Relaxed structures from a DFT study of RuO(tmm) adsorbed on Ru(10-15)

They can include metastable forms and reference structures, such as a clean host or a free molecule. Learned potentials proposed many of the starting structures, and made any amorphous part.

A slab (C4H6ORu81), relaxed in rev-vdW-DF2 with the first 40 atoms held:
92
Lattice="12.5651 0 0 -1.1695 10.7792 0 0 0 25" pbc="T T F"
Ru 6.883 0.747 6
Ru 6.591 3.442 6
Ru 6.299 6.136 6
Ru 6.006 8.831 6
Ru 0.308 0.034 6.134
Ru 0.016 2.728 6.134
Ru -0.276 5.423 6.134
Ru -0.569 8.118 6.134
Ru 4.544 1.856 6.803
Ru 4.252 4.551 6.803
Ru 3.96 7.246 6.803
Ru 3.667 9.941 6.803
Ru 10.535 1.143 6.937
Ru 10.242 3.838 6.937
Ru 9.95 6.533 6.937
Ru 9.657 9.227 6.937
Ru 2.498 0.271 7.607
Ru 2.205 2.966 7.607
Ru 1.913 5.661 7.607
Ru 1.621 8.355 7.607
Ru 8.196 2.252 7.741
Ru 7.903 4.947 7.741
Ru 7.611 7.642 7.741
Ru 7.318 10.337 7.741
Ru 0.159 1.381 8.411
Ru -0.134 4.075 8.411
Ru -0.426 6.77 8.411
Ru -0.718 9.465 8.411
Ru 6.149 0.667 8.544
Ru 5.857 3.362 8.544
Ru 5.564 6.057 8.544
Ru 5.272 8.752 8.544
Ru 10.385 2.49 9.214
Ru 10.092 5.185 9.214
Ru 9.8 7.88 9.214
Ru 9.508 10.574 9.214
Ru 3.81 1.777 9.348
Ru 3.518 4.471 9.348
Ru 3.225 7.166 9.348
Ru 2.933 9.861 9.348
Ru 8.352 0.909 10.014
Ru 8.057 3.597 10.025
Ru 7.765 6.297 10.009
Ru 7.469 8.99 10.015
Ru 1.763 0.186 10.104
Ru 1.467 2.887 10.126
Ru 1.176 5.584 10.105
Ru 0.892 8.276 10.111
Ru 5.992 2.007 10.828
Ru 5.698 4.716 10.826
Ru 5.419 7.399 10.793
Ru 5.128 10.108 10.795
Ru 11.963 1.298 10.93
Ru 11.67 3.991 10.93
Ru 11.382 6.696 10.933
Ru 11.089 9.378 10.934
Ru 3.92 0.428 11.647
Ru 3.693 3.127 11.551
Ru 3.335 5.813 11.646
Ru 9.329 5.105 11.745
Ru 9.041 7.796 11.747
Ru 3.049 8.51 11.652
Ru 8.752 10.49 11.741
Ru 9.635 2.409 11.761
Ru 0.992 6.92 12.32
Ru 0.703 9.623 12.319
Ru 1.566 1.465 12.361
Ru 1.255 4.295 12.365
Ru 7.565 0.818 12.483
Ru 7.307 3.519 12.473
Ru 6.978 6.217 12.479
Ru 6.657 8.901 12.479
Ru 11.886 2.652 13.146
Ru 11.588 5.38 13.079
Ru 11.319 8.048 13.084
Ru 11.015 10.706 13.081
Ru 4.733 7.307 13.224
Ru 4.436 10.048 13.223
Ru 5.274 1.871 13.321
Ru 4.966 4.694 13.318
Ru 2.788 3.031 13.988
O 4.735 3.241 14.634
C -0.181 2.703 15.228
H 1.797 0.75 15.455
H 1.324 5.041 15.459
H 11.974 1.751 15.61
C 1.251 2.861 15.591
H 11.774 3.54 15.614
C 2.16 1.76 15.662
C 1.898 4.134 15.664
H 3.024 1.823 16.331
H 2.755 4.26 16.332

A slab (C4H6ORu81), relaxed in rev-vdW-DF2 with the first 40 atoms held:
92
Lattice="12.5651 0 0 -1.1695 10.7792 0 0 0 25" pbc="T T F"
Ru 6.883 0.747 6
Ru 6.591 3.442 6
Ru 6.299 6.136 6
Ru 6.006 8.831 6
Ru 0.308 0.034 6.134
Ru 0.016 2.728 6.134
Ru -0.276 5.423 6.134
Ru -0.569 8.118 6.134
Ru 4.544 1.856 6.803
Ru 4.252 4.551 6.803
Ru 3.96 7.246 6.803
Ru 3.667 9.941 6.803
Ru 10.535 1.143 6.937
Ru 10.242 3.838 6.937
Ru 9.95 6.533 6.937
Ru 9.657 9.227 6.937
Ru 2.498 0.271 7.607
Ru 2.205 2.966 7.607
Ru 1.913 5.661 7.607
Ru 1.621 8.355 7.607
Ru 8.196 2.252 7.741
Ru 7.903 4.947 7.741
Ru 7.611 7.642 7.741
Ru 7.318 10.337 7.741
Ru 0.159 1.381 8.411
Ru -0.134 4.075 8.411
Ru -0.426 6.77 8.411
Ru -0.718 9.465 8.411
Ru 6.149 0.667 8.544
Ru 5.857 3.362 8.544
Ru 5.564 6.057 8.544
Ru 5.272 8.752 8.544
Ru 10.385 2.49 9.214
Ru 10.092 5.185 9.214
Ru 9.8 7.88 9.214
Ru 9.508 10.574 9.214
Ru 3.81 1.777 9.348
Ru 3.518 4.471 9.348
Ru 3.225 7.166 9.348
Ru 2.933 9.861 9.348
Ru 8.341 0.901 10.014
Ru 8.035 3.599 10.039
Ru 7.755 6.299 10.015
Ru 7.474 8.99 10.008
Ru 1.768 0.189 10.115
Ru 1.469 2.883 10.127
Ru 1.176 5.583 10.124
Ru 0.893 8.278 10.116
Ru 6.011 2.023 10.788
Ru 5.717 4.702 10.789
Ru 5.415 7.408 10.791
Ru 5.122 10.098 10.794
Ru 11.975 1.292 10.933
Ru 11.697 3.995 10.923
Ru 11.389 6.697 10.932
Ru 11.085 9.382 10.946
Ru 3.916 0.423 11.635
Ru 3.623 3.12 11.615
Ru 3.33 5.811 11.641
Ru 9.641 2.346 11.731
Ru 9.336 5.167 11.732
Ru 9.038 7.788 11.735
Ru 3.044 8.511 11.65
Ru 8.744 10.499 11.735
Ru 1.597 1.515 12.327
Ru 1.327 4.235 12.316
Ru 1.008 6.947 12.327
Ru 0.682 9.615 12.33
Ru 7.541 0.78 12.473
Ru 6.948 6.246 12.472
Ru 6.678 8.905 12.473
Ru 7.256 3.514 12.646
Ru 11.823 2.698 13.14
Ru 11.54 5.288 13.139
Ru 11.323 8.031 13.09
Ru 11.027 10.752 13.089
Ru 4.716 7.352 13.219
Ru 4.429 9.998 13.22
Ru 5.225 1.884 13.256
Ru 4.924 4.668 13.259
Ru 9.637 3.771 13.796
O 11.414 3.963 14.709
C 7.709 3.558 14.926
C 6.263 3.402 15.142
C 5.721 2.072 15.309
C 5.452 4.587 15.312
H 8.249 2.687 15.354
H 8.054 4.52 15.358
H 6.43 1.307 15.643
H 5.982 5.485 15.646
H 4.745 2.017 15.813
H 4.487 4.432 15.817

A slab (C4H6ORu81), relaxed in rev-vdW-DF2 with the first 40 atoms held:
92
Lattice="12.5651 0 0 -1.1695 10.7792 0 0 0 25" pbc="T T F"
Ru 6.883 0.747 6
Ru 6.591 3.442 6
Ru 6.299 6.136 6
Ru 6.006 8.831 6
Ru 0.308 0.034 6.134
Ru 0.016 2.728 6.134
Ru -0.276 5.423 6.134
Ru -0.569 8.118 6.134
Ru 4.544 1.856 6.803
Ru 4.252 4.551 6.803
Ru 3.96 7.246 6.803
Ru 3.667 9.941 6.803
Ru 10.535 1.143 6.937
Ru 10.242 3.838 6.937
Ru 9.95 6.533 6.937
Ru 9.657 9.227 6.937
Ru 2.498 0.271 7.607
Ru 2.205 2.966 7.607
Ru 1.913 5.661 7.607
Ru 1.621 8.355 7.607
Ru 8.196 2.252 7.741
Ru 7.903 4.947 7.741
Ru 7.611 7.642 7.741
Ru 7.318 10.337 7.741
Ru 0.159 1.381 8.411
Ru -0.134 4.075 8.411
Ru -0.426 6.77 8.411
Ru -0.718 9.465 8.411
Ru 6.149 0.667 8.544
Ru 5.857 3.362 8.544
Ru 5.564 6.057 8.544
Ru 5.272 8.752 8.544
Ru 10.385 2.49 9.214
Ru 10.092 5.185 9.214
Ru 9.8 7.88 9.214
Ru 9.508 10.574 9.214
Ru 3.81 1.777 9.348
Ru 3.518 4.471 9.348
Ru 3.225 7.166 9.348
Ru 2.933 9.861 9.348
Ru 8.351 0.904 10.011
Ru 8.053 3.6 10.021
Ru 7.765 6.3 10.011
Ru 7.473 8.988 10.014
Ru 1.759 0.187 10.11
Ru 1.454 2.885 10.133
Ru 1.172 5.583 10.11
Ru 0.887 8.275 10.126
Ru 5.991 2.009 10.819
Ru 5.696 4.713 10.819
Ru 5.422 7.404 10.792
Ru 5.129 10.102 10.792
Ru 11.99 1.283 10.933
Ru 11.691 4.011 10.933
Ru 11.383 6.693 10.945
Ru 11.088 9.382 10.947
Ru 3.67 3.125 11.54
Ru 3.925 0.423 11.645
Ru 3.339 5.819 11.645
Ru 3.048 8.51 11.643
Ru 9.603 2.404 11.738
Ru 9.32 5.101 11.741
Ru 9.048 7.799 11.736
Ru 8.751 10.492 11.731
Ru 0.979 6.909 12.334
Ru 0.687 9.63 12.334
Ru 1.61 1.462 12.403
Ru 1.3 4.306 12.404
Ru 7.551 0.823 12.479
Ru 7.304 3.52 12.465
Ru 6.966 6.205 12.478
Ru 6.665 8.906 12.476
Ru 11.842 2.649 13.137
Ru 11.597 5.349 13.12
Ru 11.325 8.046 13.087
Ru 11.018 10.74 13.125
Ru 4.735 7.316 13.22
Ru 4.438 10.039 13.218
Ru 5.265 1.863 13.301
Ru 4.955 4.7 13.3
Ru 2.727 3.019 14.032
O 4.599 3.225 14.594
C 11.725 1.394 15.01
C 11.461 3.846 15.011
C -0.232 2.7 15.218
H 12.356 0.53 15.323
H 10.669 1.279 15.273
H 10.404 3.734 15.273
H 11.894 4.825 15.32
C 1.207 2.856 15.497
H 1.619 1.982 16.035
H 1.42 3.799 16.034

A slab (C4H6ORu81), relaxed in rev-vdW-DF2 with the first 40 atoms held:
92
Lattice="12.5651 0 0 -1.1695 10.7792 0 0 0 25" pbc="T T F"
Ru 6.883 0.747 6
Ru 6.591 3.442 6
Ru 6.299 6.136 6
Ru 6.006 8.831 6
Ru 0.308 0.034 6.134
Ru 0.016 2.728 6.134
Ru -0.276 5.423 6.134
Ru -0.569 8.118 6.134
Ru 4.544 1.856 6.803
Ru 4.252 4.551 6.803
Ru 3.96 7.246 6.803
Ru 3.667 9.941 6.803
Ru 10.535 1.143 6.937
Ru 10.242 3.838 6.937
Ru 9.95 6.533 6.937
Ru 9.657 9.227 6.937
Ru 2.498 0.271 7.607
Ru 2.205 2.966 7.607
Ru 1.913 5.661 7.607
Ru 1.621 8.355 7.607
Ru 8.196 2.252 7.741
Ru 7.903 4.947 7.741
Ru 7.611 7.642 7.741
Ru 7.318 10.337 7.741
Ru 0.159 1.381 8.411
Ru -0.134 4.075 8.411
Ru -0.426 6.77 8.411
Ru -0.718 9.465 8.411
Ru 6.149 0.667 8.544
Ru 5.857 3.362 8.544
Ru 5.564 6.057 8.544
Ru 5.272 8.752 8.544
Ru 10.385 2.49 9.214
Ru 10.092 5.185 9.214
Ru 9.8 7.88 9.214
Ru 9.508 10.574 9.214
Ru 3.81 1.777 9.348
Ru 3.518 4.471 9.348
Ru 3.225 7.166 9.348
Ru 2.933 9.861 9.348
Ru 8.353 0.907 10.01
Ru 8.049 3.595 10.006
Ru 7.764 6.299 10.009
Ru 7.472 8.989 10.011
Ru 1.757 0.191 10.106
Ru 1.463 2.888 10.124
Ru 0.894 8.274 10.12
Ru 1.173 5.559 10.155
Ru 5.993 2.009 10.815
Ru 5.696 4.714 10.824
Ru 5.412 7.397 10.796
Ru 5.129 10.107 10.792
Ru 11.983 1.294 10.911
Ru 11.704 3.988 10.931
Ru 11.383 6.722 10.909
Ru 11.085 9.386 10.933
Ru 3.69 3.131 11.522
Ru 3.923 0.424 11.644
Ru 3.046 8.512 11.644
Ru 3.335 5.813 11.658
Ru 9.044 7.796 11.745
Ru 8.749 10.492 11.74
Ru 9.631 2.408 11.766
Ru 9.297 5.105 11.756
Ru 0.99 6.978 12.319
Ru 0.692 9.629 12.326
Ru 1.575 1.446 12.425
Ru 7.566 0.816 12.476
Ru 7.317 3.517 12.464
Ru 6.967 6.207 12.482
Ru 6.66 8.902 12.473
Ru 1.208 4.341 12.587
Ru 11.776 2.6 13.125
Ru 11.471 5.418 13.063
Ru 11.294 8.078 13.076
Ru 11.007 10.714 13.082
Ru 4.732 7.311 13.225
Ru 4.439 10.042 13.218
Ru 5.279 1.861 13.296
Ru 4.966 4.685 13.312
Ru 2.82 2.879 13.932
O 4.706 3.202 14.62
C 0.516 5.023 14.633
H -0.496 5.519 14.893
H 1.28 5.732 14.978
C 11.968 2.854 15.245
C 0.588 3.688 15.236
H 11.031 3.402 15.437
H 12.049 1.927 15.823
C 1.845 3.27 15.784
H 2.475 4.072 16.191
H 1.84 2.35 16.382
